Relaxed structures from a DFT study of the asymmetric 76° grain boundary (-1 -5 2)/(-1 1 0) in C49 ZrSi2

They can include metastable forms and reference structures, such as a clean host or a free molecule. Learned potentials proposed many of the starting structures, and made any amorphous part.

A form of the boundary (176 Si and 88 Zr atoms), relaxed in r2SCAN:
264
Lattice="8.4904 0 0.0105 0.3058 16.5042 0.0018 3.7597 7.1681 32.0668" pbc="T T T"
Zr 6.154 7.841 0.03
Zr 6.313 16.096 0.053
Si 8.47 9.493 0.323
Si 5.101 10.33 0.333
Si 8.307 1.228 0.381
Si 4.953 2.06 0.377
Si 2.97 11.15 1.02
Si 8.134 11.967 1.038
Si 2.841 2.874 1.083
Si 7.972 3.708 1.106
Zr 1.791 5.348 1.424
Zr 1.921 13.604 1.388
Zr 5.297 4.523 1.519
Zr 5.462 12.795 1.454
Si 7.603 6.174 1.808
Si 7.755 14.433 1.812
Si 4.396 15.254 1.822
Si 4.276 6.988 1.862
Si 2.175 7.821 2.547
Si 7.278 8.687 2.462
Si 2.263 16.064 2.499
Si 7.43 16.908 2.539
Zr 0.938 2.058 2.844
Zr 4.59 9.49 2.832
Zr 1.092 10.303 2.775
Zr 4.457 1.224 2.928
Si 6.792 2.878 3.243
Si 6.926 11.128 3.177
Si 3.542 11.945 3.2
Si 3.385 3.718 3.268
Si 6.58 13.599 3.94
Si 1.375 4.596 4.049
Si 1.43 12.726 3.959
Si 6.387 5.34 4.051
Zr 8.676 7.039 4.228
Zr 8.857 15.201 4.312
Zr 3.9 14.378 4.383
Zr 3.714 6.232 4.526
Si 6.036 7.811 4.474
Si 2.294 8.719 4.729
Si 6.175 16.006 4.719
Si 2.84 16.868 4.671
Si 5.741 10.384 5.216
Si 5.579 2.09 5.433
Si 9.238 17.697 5.43
Zr 2.847 2.807 5.737
Zr 7.933 3.712 5.662
Zr 3.072 11.103 5.705
Zr 7.999 11.912 5.677
Si 5.256 4.462 6.114
Si 4.303 8.495 6.155
Si 5.36 12.67 6.245
Si 1.965 13.578 6.163
Si 7.417 8.956 6.339
Si 8.537 6.233 6.736
Si 2.232 7.2 6.829
Si 4.989 15.144 6.866
Si 8.297 14.258 6.966
Si 9.416 10.123 7.061
Zr 7.33 16.724 7.143
Si 1.934 4.774 7.163
Zr 2.301 16.122 7.199
Si 4.587 17.713 7.289
Si 9.019 2.112 7.724
Si 5.77 8.419 8.146
Si 7.185 5.246 8.235
Si 4.056 11.83 8.163
Zr 4.481 5.951 8.382
Zr 6.232 2.806 8.451
Zr 3.013 9.246 8.545
Zr 1.404 12.496 8.573
Zr 6.396 13.067 8.946
Si 8.925 15.697 9.059
Zr 2.773 2.924 9.218
Zr 9.612 6.312 9.336
Zr 7.998 9.585 9.279
Zr 4.763 16.152 9.396
Si 8.581 3.752 9.745
Si 5.349 10.386 9.658
Si 3.666 13.656 9.73
Si 6.907 7.069 9.833
Si 2.251 16.933 9.956
Si 7.248 17.24 10.101
Si 5.142 4.194 10.417
Si 3.56 7.45 10.464
Si 1.902 10.76 10.513
Si 8.734 13.973 10.566
Si 3.005 5.152 10.829
Si 1.416 8.473 10.846
Si 8.158 11.719 10.78
Si 5.088 18.385 10.818
Si 6.571 15.025 10.877
Si 4.897 12.244 11.494
Si 10.11 18.793 11.515
Si 8.169 5.55 11.597
Si 6.534 8.894 11.598
Si 3.268 15.468 11.619
Zr 7.116 2.998 12.001
Zr 5.459 6.324 12.079
Zr 3.867 9.644 12.054
Zr 2.215 12.921 12.096
Zr 9.045 16.242 12.062
Zr 3.578 3.376 12.815
Zr 1.928 6.677 12.837
Zr 8.784 9.979 12.835
Zr 7.158 13.273 12.848
Zr 5.513 16.563 12.853
Si 9.371 4.112 13.343
Si 6.102 10.729 13.34
Si 2.837 17.33 13.35
Si 7.733 7.419 13.352
Si 4.483 13.997 13.368
Si 6.014 4.53 14.03
Si 4.367 7.845 14.046
Si 2.742 11.142 14.049
Si 7.942 17.75 14.024
Si 9.588 14.452 14.058
Si 3.849 5.541 14.422
Si 2.216 8.849 14.423
Si 9.077 12.148 14.429
Si 7.435 15.452 14.433
Si 5.791 18.754 14.423
Si 8.962 5.967 15.139
Si 7.325 9.265 15.136
Si 5.687 12.571 15.137
Si 4.055 15.885 15.139
Si 2.419 19.175 15.132
Zr 4.643 10.014 15.648
Zr 9.852 16.625 15.649
Zr 8.22 19.914 15.648
Zr 6.275 6.711 15.654
Zr 3.003 13.316 15.659
Zr 4.376 3.761 16.413
Zr 2.743 7.05 16.413
Zr 9.592 10.359 16.403
Zr 7.953 13.661 16.413
Zr 6.32 16.964 16.408
Si 10.176 4.501 16.929
Si 8.541 7.79 16.923
Si 6.908 11.104 16.924
Si 5.27 14.41 16.926
Si 3.634 17.708 16.923
Si 6.805 4.921 17.639
Si 5.16 8.223 17.628
Si 3.518 11.527 17.633
Si 10.38 14.826 17.639
Si 8.746 18.134 17.639
Si 4.654 5.925 18.038
Si 3.007 9.223 18.004
Si 9.853 12.533 18.012
Si 8.229 15.83 18.015
Si 6.582 19.145 18.031
Si 9.758 6.345 18.712
Si 8.113 9.678 18.693
Si 6.493 12.946 18.721
Si 4.863 16.256 18.709
Si 3.224 19.563 18.719
Zr 7.083 7.112 19.209
Zr 5.437 10.402 19.214
Zr 3.811 13.696 19.226
Zr 10.667 16.998 19.224
Zr 9.018 20.299 19.247
Zr 3.551 7.433 20
Zr 10.381 10.754 19.965
Zr 8.729 14.031 20.008
Zr 7.137 17.351 19.982
Zr 5.48 20.677 20.06
Si 9.328 8.207 20.443
Si 2.486 4.882 20.547
Si 6.062 14.781 20.463
Si 4.427 18.125 20.465
Si 7.699 11.431 20.568
Si 7.507 5.29 21.244
Si 6.025 8.65 21.184
Si 2.689 15.202 21.205
Si 9.59 18.523 21.232
Si 4.438 11.956 21.281
Si 3.861 9.703 21.496
Si 10.693 12.915 21.549
Si 9.035 16.225 21.597
Si 7.453 19.481 21.645
Si 5.347 6.435 21.96
Si 10.345 6.742 22.105
Si 5.689 16.606 22.229
Si 8.929 10.019 22.332
Si 4.014 19.923 22.316
Si 7.247 13.289 22.404
Zr 7.833 7.523 22.665
Zr 2.984 17.363 22.726
Zr 4.597 14.09 22.782
Zr 9.823 20.752 22.844
Si 3.67 7.978 23.002
Zr 6.2 10.608 23.116
Zr 11.192 11.179 23.489
Zr 9.582 14.429 23.516
Zr 6.363 20.869 23.611
Zr 8.115 17.724 23.679
Si 5.411 18.429 23.826
Si 8.539 11.845 23.898
Si 6.825 15.256 23.915
Si 3.576 21.563 24.337
Si 8.009 5.962 24.772
Zr 5.266 6.951 24.918
Zr 10.295 7.553 24.863
Si 10.662 18.901 24.898
Si 3.18 13.552 25
Si 4.299 9.417 25.096
Si 7.607 8.531 25.195
Si 10.364 16.475 25.232
Si 4.059 17.442 25.325
Si 5.179 14.719 25.722
Si 7.236 11.005 25.816
Si 10.63 10.097 25.899
Si 8.292 15.18 25.907
Si 7.34 19.213 25.947
Zr 9.749 20.868 26.325
Zr 4.597 11.763 26.385
Zr 9.523 12.572 26.356
Zr 4.663 19.963 26.4
Si 3.358 5.978 26.632
Si 7.017 21.585 26.628
Si 6.854 13.291 26.845
Si 6.421 7.669 27.342
Si 10.301 14.956 27.333
Si 9.755 6.807 27.39
Zr 8.882 17.443 27.535
Si 6.56 15.864 27.587
Zr 3.738 8.474 27.75
Zr 8.696 9.297 27.678
Zr 3.92 16.636 27.833
Si 6.209 18.335 28.01
Si 11.221 19.079 28.012
Si 6.015 10.076 28.121
Si 11.166 10.949 28.102
Si 9.211 19.957 28.794
Si 5.804 20.797 28.819
Si 9.054 11.73 28.862
Si 5.67 12.547 28.885
Zr 8.139 22.451 29.134
Zr 8.005 14.185 29.23
Zr 11.657 21.617 29.217
Zr 11.504 13.372 29.286
Si 5.166 6.767 29.523
Si 10.421 15.854 29.515
Si 10.333 7.611 29.562
Si 5.318 14.988 29.6
Si 8.199 8.421 30.239
Si 4.84 9.242 30.249
Si 8.32 16.687 30.199
Si 4.992 17.501 30.254
Zr 7.299 19.152 30.543
Zr 7.134 10.88 30.607
Zr 10.805 18.327 30.637
Zr 10.675 10.071 30.673
Si 4.462 11.708 31.024
Si 9.625 12.525 31.042
Si 4.624 19.967 30.956
Si 9.755 20.801 30.978
Si 7.494 13.345 31.728
Si 4.126 14.182 31.738
Si 7.643 21.615 31.685
Si 4.289 22.448 31.681
Zr 6.283 7.579 32.008
Zr 6.442 15.834 32.032

A form of the boundary (184 Si and 92 Zr atoms), relaxed in r2SCAN:
276
Lattice="8.4904 0 0.0013 0.3058 16.5042 -0.0063 -1.8055 -2.6964 33.494" pbc="T T T"
Si 3.272 4.542 0.335
Si 8.402 5.367 0.34
Si 3.403 12.768 0.378
Si 8.537 13.607 0.391
Zr 2.211 7.011 0.669
Zr 2.353 15.248 0.7
Zr 5.735 6.191 0.758
Zr 5.872 14.432 0.777
Si 4.539 0.421 1.079
Si 8.029 7.829 1.089
Si 4.673 8.663 1.092
Si 8.187 16.09 1.073
Si 2.386 1.233 1.741
Si 7.567 2.067 1.761
Si 2.552 9.478 1.787
Si 7.682 10.313 1.815
Zr 1.358 3.701 2.098
Zr 1.491 11.956 2.15
Zr 4.898 2.894 2.161
Zr 5.007 11.132 2.231
Si 7.19 4.531 2.516
Si 3.827 5.35 2.528
Si 7.322 12.783 2.544
Si 3.97 13.592 2.569
Si 1.694 6.155 3.211
Si 6.848 6.998 3.244
Si 7.009 15.286 3.214
Si 1.885 14.429 3.3
Zr 0.521 0.394 3.522
Zr 0.647 8.651 3.549
Zr 4.171 7.818 3.628
Zr 4.31 16.083 3.567
Si 6.359 1.228 3.893
Si 2.984 2.056 3.898
Si 6.48 9.463 3.918
Si 3.072 10.306 3.976
Si 6.03 3.706 4.643
Si 0.885 2.832 4.675
Si 1.025 11.182 4.767
Si 6.077 11.95 4.785
Zr 8.3 5.29 5.018
Zr 3.362 4.491 5.101
Zr 8.41 13.654 5.064
Zr 3.414 12.796 5.157
Si 5.754 14.4 5.243
Si 5.631 6.12 5.434
Si 2.276 6.963 5.372
Si 2.033 15.311 5.529
Si 5.172 0.504 5.93
Si 0.177 7.76 6.135
Si 5.265 8.674 6.126
Zr 7.563 10.211 6.333
Zr 2.572 1.276 6.405
Zr 7.46 2.016 6.373
Zr 2.461 9.415 6.449
Si 4.894 11.051 6.838
Si 4.037 15.07 6.843
Si 1.436 3.708 6.87
Si 4.861 2.807 6.964
Si 7.248 15.64 7.047
Si 0.636 12.164 7.243
Si 4.467 5.289 7.567
Si 7.784 4.356 7.699
Si 0.885 14.512 7.728
Si 0.497 0.429 7.805
Zr 1.806 6.256 7.917
Zr 6.83 6.843 7.871
Si 2.752 11.603 7.93
Si 4.078 7.878 8.019
Si 0.388 8.776 8.382
Si 7.387 11.802 8.834
Si 3.64 1.945 8.88
Si 5.722 15.074 8.864
Zr 2.626 -0.621 9.239
Zr 6.145 9.45 9.183
Zr 0.999 2.644 9.311
Zr 4.741 12.583 9.309
Zr 5.995 3.156 9.68
Si -0.005 5.854 9.815
Zr 2.731 9.54 9.921
Zr 7.672 -0.316 10.003
Zr 1.173 12.914 9.974
Zr 4.347 6.269 10.106
Si 4.983 0.498 10.356
Si 0.067 10.355 10.447
Si 3.285 3.766 10.457
Si 6.973 13.669 10.485
Si 1.849 7.048 10.671
Si 6.827 7.365 10.853
Si 1.561 0.873 11.224
Si 5.127 10.773 11.212
Si 3.533 14.081 11.164
Si -0.137 4.093 11.294
Si 7.803 1.827 11.508
Si 4.692 8.481 11.547
Si 6.169 5.116 11.583
Si 3.02 11.775 11.557
Si 1.384 15.08 11.567
Si 4.537 2.355 12.219
Si 1.27 8.896 12.236
Si 2.894 5.579 12.335
Si -0.335 12.174 12.272
Si 6.523 15.506 12.3
Zr 7.093 9.604 12.734
Zr 3.526 -0.24 12.768
Zr 1.852 3.028 12.819
Zr 0.184 6.351 12.788
Zr 5.459 12.954 12.779
Zr 3.538 9.983 13.54
Zr 1.907 13.293 13.542
Zr -0.042 0.095 13.557
Zr 6.802 3.382 13.564
Zr 5.162 6.667 13.563
Si 7.713 14.038 14.049
Si 5.761 0.834 14.052
Si 4.123 4.106 14.086
Si 2.481 7.431 14.063
Si 0.847 10.731 14.051
Si 7.59 7.852 14.748
Si 5.98 11.147 14.74
Si 2.4 1.253 14.771
Si 0.746 4.558 14.779
Si 4.337 14.467 14.756
Si 1.876 -1.039 15.144
Si 5.446 8.858 15.134
Si 3.827 12.165 15.127
Si 0.239 2.256 15.155
Si 7.085 5.554 15.157
Si 2.071 9.283 15.846
Si 0.435 12.583 15.845
Si 6.989 -0.618 15.859
Si 5.342 2.673 15.864
Si 3.706 5.989 15.858
Zr 4.3 0.121 16.372
Zr 2.654 3.423 16.385
Zr 1.018 6.731 16.368
Zr -0.612 10.028 16.354
Zr 6.241 13.327 16.357
Zr 0.755 0.467 17.136
Zr 7.607 3.767 17.139
Zr 5.977 7.064 17.125
Zr 4.342 10.372 17.108
Zr 2.696 13.674 17.121
Si 6.56 1.211 17.648
Si 4.925 4.512 17.647
Si 3.29 7.805 17.635
Si 1.653 11.122 17.629
Si 0.007 14.413 17.634
Si -0.089 8.241 18.337
Si 6.757 11.539 18.338
Si 5.12 14.834 18.349
Si 3.169 1.63 18.366
Si 1.55 4.937 18.359
Si 2.659 -0.672 18.737
Si -0.595 5.943 18.745
Si 6.25 9.237 18.715
Si 4.596 12.542 18.722
Si 1.016 2.648 18.753
Si -0.717 -0.243 19.444
Si 6.149 3.064 19.442
Si 4.514 6.364 19.43
Si 2.873 9.689 19.408
Si 1.235 12.961 19.442
Zr 1.834 7.128 19.93
Zr 0.193 10.413 19.929
Zr 7.038 13.7 19.937
Zr 5.089 0.502 19.951
Zr 3.458 3.812 19.953
Zr 1.537 0.841 20.714
Zr 6.811 7.444 20.705
Zr 5.144 10.767 20.674
Zr 3.469 14.035 20.726
Zr -0.097 4.191 20.759
Si 7.331 1.621 21.221
Si 4.102 8.216 21.159
Si 0.779 14.793 21.187
Si 5.726 4.899 21.258
Si 2.459 11.44 21.274
Si 5.612 -1.285 21.926
Si 3.975 2.02 21.936
Si 2.304 5.314 21.946
Si 0.826 8.679 21.91
Si -0.807 11.968 21.985
Si 7.133 9.702 22.199
Si 3.463 -0.286 22.329
Si 1.869 3.022 22.281
Si 5.435 12.922 22.269
Si 0.169 6.43 22.641
Si 5.147 6.747 22.822
Si 0.023 0.125 23.008
Si 6.929 3.44 23.047
Si 3.711 10.028 23.036
Si 2.013 13.297 23.137
Zr 2.649 7.525 23.387
Zr 5.823 0.881 23.52
Zr -0.677 14.111 23.49
Zr 4.264 4.255 23.572
Si 7.001 7.941 23.679
Zr 1 10.639 23.813
Zr 2.255 1.212 24.185
Zr 5.996 11.151 24.182
Zr 0.85 4.345 24.311
Zr 4.37 14.416 24.254
Si 1.273 -1.279 24.63
Si 3.356 11.85 24.613
Si -0.391 1.993 24.659
Si 6.608 5.018 25.112
Si 2.918 5.917 25.474
Si 4.244 2.192 25.563
Zr 0.166 6.952 25.622
Zr 5.19 7.539 25.577
Si 6.499 13.366 25.688
Si 6.111 -0.718 25.765
Si -0.789 9.439 25.794
Si 2.529 8.506 25.926
Si 6.359 1.631 26.25
Si -0.252 -1.845 26.446
Si 2.135 10.988 26.529
Si 2.959 -1.275 26.65
Si 5.56 10.087 26.623
Si 2.102 2.744 26.656
Zr 4.535 4.38 27.045
Zr -0.464 11.779 27.12
Zr 4.423 12.519 27.088
Zr -0.567 3.584 27.161
Si 1.73 5.121 27.368
Si 6.818 6.035 27.358
Si 1.824 13.291 27.563
Si 4.963 -1.516 27.965
Si 4.72 6.832 28.121
Si 1.365 7.675 28.059
Si 1.242 -0.605 28.25
Zr 3.581 0.998 28.336
Zr -1.414 0.141 28.429
Zr 3.633 9.304 28.392
Zr -1.304 8.505 28.475
Si 0.919 1.845 28.708
Si 5.971 2.613 28.726
Si 0.966 10.089 28.85
Si 6.11 10.963 28.818
Si 3.924 3.489 29.517
Si 0.516 4.332 29.575
Si 4.012 11.739 29.596
Si 0.637 12.567 29.6
Zr 2.686 -2.288 29.926
Zr 6.348 5.144 29.944
Zr 2.825 5.977 29.865
Zr 6.474 13.401 29.971
Si 5.111 -0.634 30.194
Si 0.148 6.797 30.249
Si -0.013 -1.491 30.279
Si 5.302 7.64 30.282
Si 3.026 0.203 30.924
Si -0.326 1.012 30.95
Si 3.169 8.444 30.965
Si -0.194 9.264 30.977
Zr 5.505 1.839 31.343
Zr 1.989 2.662 31.263
Zr 2.097 10.901 31.332
Zr 5.638 10.094 31.396
Si -0.686 3.481 31.678
Si 4.444 4.317 31.706
Si -0.571 11.728 31.732
Si 4.61 12.562 31.752
Si -1.191 -2.296 32.42
Si 2.323 5.132 32.401
Si -1.033 5.966 32.404
Si 2.457 13.373 32.414
Zr 1.124 -0.637 32.716
Zr 1.26 7.604 32.736
Zr 4.642 -1.453 32.793
Zr 4.785 6.784 32.824
Si -1.541 0.188 33.102
Si 3.593 1.027 33.115
Si -1.407 8.428 33.153
Si 3.723 9.252 33.158

A form of the boundary (184 Si and 92 Zr atoms), relaxed in r2SCAN:
276
Lattice="8.4904 0 -0.0033 0.3058 16.5042 -0.0142 -1.7679 -2.7558 33.428" pbc="T T T"
Si 3.276 4.541 0.32
Si 8.406 5.363 0.321
Si 3.414 12.78 0.423
Si 8.538 13.622 0.399
Zr 5.736 6.182 0.744
Zr 2.209 7.013 0.664
Zr 2.354 15.247 0.72
Zr 5.867 14.427 0.786
Si 4.553 0.412 1.082
Si 8.027 7.828 1.083
Si 4.671 8.658 1.089
Si 8.163 16.072 1.113
Si 2.408 1.225 1.748
Si 7.581 2.07 1.723
Si 2.546 9.479 1.785
Si 7.679 10.324 1.819
Zr 4.91 2.893 2.132
Zr 1.366 3.701 2.075
Zr 5 11.12 2.228
Zr 1.485 11.964 2.166
Si 7.196 4.522 2.49
Si 3.828 5.348 2.508
Si 7.293 12.799 2.59
Si 4.005 13.595 2.648
Si 1.689 6.152 3.191
Si 6.849 6.987 3.219
Si 1.881 14.421 3.326
Si 6.988 15.288 3.259
Zr 0.529 0.395 3.524
Zr 0.644 8.648 3.545
Zr 4.165 7.811 3.611
Zr 4.294 16.102 3.592
Si 6.366 1.21 3.869
Si 2.999 2.065 3.883
Si 6.474 9.437 3.909
Si 3.055 10.304 3.964
Si 0.892 2.846 4.638
Si 6.037 3.706 4.606
Si 6.073 11.895 4.714
Si 1.017 11.191 4.787
Zr 8.303 5.289 4.993
Zr 3.362 4.498 5.076
Zr 8.341 13.639 5.117
Zr 3.388 12.752 5.209
Si 5.633 6.105 5.414
Si 2.281 6.952 5.355
Si 2.019 15.293 5.572
Si 5.214 0.584 5.878
Si 0.182 7.739 6.122
Si 5.281 8.598 6.093
Zr 7.483 2.036 6.344
Zr 7.556 10.165 6.326
Zr 2.556 1.312 6.378
Zr 2.458 9.404 6.428
Si 4.17 15.236 6.596
Si 5.881 13.411 6.676
Si 1.433 3.718 6.839
Si 4.864 2.806 6.932
Si 4.887 10.964 6.851
Si 7.272 15.663 6.977
Si 0.666 12.11 7.204
Si 4.469 5.288 7.535
Si 7.791 4.348 7.687
Si 0.873 14.469 7.713
Si 0.506 0.415 7.756
Zr 1.809 6.245 7.896
Zr 6.832 6.816 7.852
Si 4.085 7.858 7.998
Si 2.742 11.55 7.968
Si 0.392 8.742 8.37
Si 3.647 1.925 8.843
Si 7.439 11.737 8.808
Si 5.69 15.063 8.781
Zr 2.639 -0.664 9.136
Zr 6.162 9.41 9.182
Zr 4.831 12.535 9.209
Zr 1.009 2.617 9.271
Zr 6.008 3.119 9.663
Si 0.003 5.836 9.8
Zr 7.658 -0.363 9.917
Zr 2.745 9.518 9.904
Zr 1.189 12.869 9.96
Zr 4.358 6.241 10.082
Si 4.981 0.482 10.322
Si 3.3 3.733 10.429
Si 0.085 10.308 10.446
Si 6.997 13.633 10.478
Si 1.862 7.018 10.65
Si 6.833 7.332 10.837
Si 3.551 14.035 11.094
Si 1.579 0.832 11.162
Si 5.136 10.749 11.185
Si -0.126 4.055 11.26
Si 7.815 1.781 11.46
Si 4.701 8.452 11.527
Si 3.017 11.735 11.542
Si 1.396 15.047 11.512
Si 6.175 5.074 11.556
Si 4.548 2.315 12.178
Si 1.281 8.864 12.218
Si -0.326 12.142 12.241
Si 6.526 15.463 12.248
Si 2.904 5.543 12.306
Zr 3.538 -0.285 12.712
Zr 7.1 9.57 12.715
Zr 5.467 12.918 12.747
Zr 1.862 2.988 12.776
Zr 0.195 6.315 12.759
Zr -0.037 0.051 13.506
Zr 6.813 3.338 13.525
Zr 5.174 6.63 13.53
Zr 3.547 9.949 13.519
Zr 1.918 13.262 13.507
Si 5.769 0.793 14.014
Si 2.495 7.394 14.037
Si 0.857 10.697 14.027
Si 7.723 14 14.02
Si 4.135 4.066 14.051
Si 2.413 1.213 14.726
Si 0.757 4.517 14.742
Si 7.6 7.815 14.721
Si 5.988 11.114 14.713
Si 4.345 14.431 14.718
Si 1.884 -1.074 15.104
Si 0.249 2.213 15.112
Si 7.094 5.513 15.121
Si 5.459 8.824 15.107
Si 3.834 12.131 15.1
Si 6.996 -0.656 15.819
Si 5.351 2.631 15.822
Si 3.715 5.951 15.825
Si 2.081 9.247 15.817
Si 0.445 12.551 15.81
Zr 4.308 0.08 16.335
Zr 2.664 3.38 16.344
Zr 1.028 6.693 16.335
Zr -0.601 9.994 16.327
Zr 6.251 13.291 16.328
Zr 0.764 0.428 17.097
Zr 7.617 3.725 17.098
Zr 5.987 7.026 17.09
Zr 4.351 10.34 17.081
Zr 2.707 13.64 17.09
Si 6.571 1.169 17.615
Si 4.935 4.473 17.608
Si 3.3 7.769 17.6
Si 1.665 11.089 17.603
Si 0.019 14.376 17.606
Si 3.181 1.589 18.324
Si 1.557 4.896 18.318
Si -0.079 8.206 18.304
Si 6.767 11.507 18.312
Si 5.131 14.794 18.321
Si 2.67 -0.711 18.707
Si 1.027 2.606 18.712
Si -0.585 5.904 18.703
Si 6.258 9.203 18.683
Si 4.603 12.507 18.699
Si -0.708 -0.28 19.405
Si 6.159 3.022 19.398
Si 4.52 6.326 19.388
Si 2.88 9.654 19.374
Si 1.246 12.927 19.411
Zr 5.097 0.458 19.918
Zr 3.468 3.77 19.906
Zr 1.842 7.089 19.895
Zr 0.202 10.382 19.9
Zr 7.052 13.669 19.919
Zr 5.153 10.732 20.649
Zr 1.548 0.802 20.678
Zr -0.085 4.15 20.71
Zr 6.82 7.404 20.666
Zr 3.478 14.005 20.713
Si 4.112 8.177 21.119
Si 0.489 -1.743 21.177
Si 7.341 1.578 21.184
Si 5.735 4.856 21.207
Si 2.467 11.405 21.247
Si 5.619 -1.327 21.913
Si 3.998 1.985 21.883
Si 2.314 5.267 21.898
Si 0.84 8.645 21.869
Si -0.799 11.938 21.965
Si 1.879 2.971 22.24
Si 7.142 9.665 22.165
Si 3.464 -0.315 22.331
Si 5.436 12.887 22.263
Si 0.182 6.388 22.588
Si 5.153 6.701 22.774
Si 0.019 0.087 22.946
Si 6.931 3.412 22.979
Si 3.715 9.987 22.996
Si 2.034 13.238 23.102
Zr 2.657 7.479 23.343
Zr 5.827 0.851 23.465
Zr 4.27 4.201 23.521
Zr -0.643 14.083 23.507
Si 7.012 7.884 23.625
Zr 1.007 10.601 23.762
Zr 2.184 1.185 24.216
Zr 0.853 4.31 24.243
Zr 6.006 11.103 24.154
Zr 4.377 14.384 24.289
Si 1.325 -1.344 24.644
Si -0.424 1.983 24.616
Si 3.369 11.795 24.582
Si 6.623 4.978 25.055
Si 2.93 5.862 25.427
Si 4.274 2.17 25.457
Zr 5.207 7.475 25.529
Zr 0.184 6.904 25.573
Si 6.142 -0.749 25.712
Si -0.776 9.371 25.738
Si 6.51 13.304 25.669
Si 2.547 8.432 25.89
Si 6.349 1.61 26.221
Si -0.257 -1.943 26.448
Si 2.151 10.914 26.493
Si 2.129 2.756 26.574
Si 5.582 10.002 26.586
Si 1.135 0.309 26.749
Si 2.845 -1.516 26.829
Zr 4.558 4.316 26.997
Zr 4.46 12.408 27.047
Zr -0.54 3.555 27.099
Zr -0.468 11.684 27.081
Si 1.734 5.122 27.332
Si 6.833 5.981 27.303
Si 1.801 13.136 27.547
Si 4.996 -1.574 27.853
Si 1.383 7.615 28.011
Si 4.735 6.768 28.07
Zr 3.627 0.967 28.216
Zr -1.326 0.081 28.308
Zr 3.653 9.222 28.349
Zr -1.288 8.431 28.432
Si 5.998 2.529 28.638
Si 0.942 1.825 28.711
Si 0.978 10.014 28.819
Si 6.123 10.873 28.786
Si 3.961 3.416 29.461
Si 0.541 4.282 29.516
Si 4.016 11.654 29.542
Si 0.65 12.51 29.556
Zr 2.722 -2.383 29.833
Zr 2.85 5.909 29.814
Zr 6.372 5.072 29.88
Zr 6.486 13.325 29.901
Si 5.135 -0.701 30.099
Si 0.027 -1.568 30.166
Si 0.166 6.733 30.206
Si 5.326 7.567 30.234
Si 3.01 0.125 30.777
Si -0.278 0.921 30.835
Si 3.187 8.372 30.917
Si -0.181 9.198 30.935
Zr 2.016 2.599 31.197
Zr 5.531 1.756 31.259
Zr 5.65 10.019 31.35
Zr 2.106 10.827 31.293
Si -0.664 3.396 31.606
Si 4.469 4.241 31.64
Si -0.565 11.65 31.702
Si 4.607 12.495 31.677
Si -1.148 -2.352 32.312
Si 2.344 5.061 32.336
Si -1.012 5.892 32.342
Si 2.463 13.308 32.343
Zr 1.149 -0.707 32.639
Zr 4.662 -1.527 32.705
Zr 1.279 7.538 32.68
Zr 4.806 6.707 32.761
Si -1.523 0.098 33.026
Si 3.601 0.94 33.002
Si -1.391 8.357 33.104
Si 3.739 9.179 33.105
